Relaxed crystal structures

BaCd2Te3 (Pmn21), relaxed in r2SCAN+rVV10:
{"group": "Pmn2_1", "cell": {"a": 4.723, "b": 13.184, "c": 7.293}, "sites": [["Ba", "2a", 0, 0.5894, 0.412], ["Cd", "2a", 0, 0.0323, -0.015], ["Cd", "2a", 0, 0.2666, 0.4987], ["Te", "2a", 0, 0.0659, 0.3672], ["Te", "2a", 0, 0.2364, 0.8788], ["Te", "2a", 0, 0.6103, 0.9058]]}

PbCd2S3 (Pmn21), relaxed in r2SCAN+rVV10:
{"group": "Pmn2_1", "cell": {"a": 4.147, "b": 11.747, "c": 6.442}, "sites": [["Pb", "2a", 0, 0.5947, 0.446], ["Cd", "2a", 0, 0.0495, 0.9765], ["Cd", "2a", 0, 0.2645, 0.4683], ["S", "2a", 0, 0.0573, 0.3683], ["S", "2a", 0, 0.2559, 0.8682], ["S", "2a", 0, 0.6193, 0.8734]]}

PbCd2S3 (Pmn21), relaxed in r2SCAN+rVV10:
{"group": "Pmn2_1", "cell": {"a": 4.104, "b": 12.645, "c": 6.067}, "sites": [["Pb", "2a", 0, 0.4245, 0.327], ["Cd", "2a", 0, 0.9162, 0.7407], ["Cd", "2a", 0, 0.2299, 0.7301], ["S", "2a", 0, 0.0784, -0.0075], ["S", "2a", 0, 0.7551, 0.9795], ["S", "2a", 0, 0.4254, 0.8623]]}

MgCd2Te3 (Cmc21), relaxed in r2SCAN+rVV10:
{"group": "Cmc2_1", "cell": {"a": 13.753, "b": 7.937, "c": 7.52}, "sites": [["Mg", "4a", 0, 0.3346, 0], ["Cd", "8b", 0.1662, 0.8329, -0.0001], ["Te", "4a", 0, 0.3371, 0.3702], ["Te", "8b", 0.1647, 0.8313, 0.3761]]}

MgCd2Te3 (P42/mnm), relaxed in r2SCAN+rVV10:
{"group": "P4_2/mnm", "cell": {"a": 7.853, "c": 13.957}, "sites": [["Mg", "4g", 0.3305, 0.6695, 0], ["Cd", "8j", 0.3264, 0.6736, 0.3325], ["Te", "4f", 0.313, 0.313, 0], ["Te", "8j", 0.3099, 0.3099, 0.3359]]}

Cd2BeSe3 (Cmc21), relaxed in r2SCAN+rVV10:
{"group": "Cmc2_1", "cell": {"a": 12.236, "b": 7.087, "c": 6.615}, "sites": [["Be", "4a", 0, 0.3459, 0], ["Cd", "8b", 0.1593, 0.827, 0.0029], ["Se", "4a", 0, 0.3743, 0.3422], ["Se", "8b", 0.148, 0.813, 0.4013]]}

Cd2BeTe3 (P21/c), relaxed in r2SCAN+rVV10:
{"group": "P2_1/n", "cell": {"a": 7.644, "b": 7.347, "c": 13.19, "beta": 89.44}, "sites": [["Be", "4e", 0.0862, 0.8475, 0.92], ["Cd", "4e", 0.4027, 0.3456, 0.9019], ["Cd", "4e", 0.9177, 0.3427, 0.7453], ["Te", "4e", 0.0723, 0.1829, 0.9174], ["Te", "4e", 0.9298, 0.7229, 0.7755], ["Te", "4e", 0.3841, 0.7299, 0.9246]]}
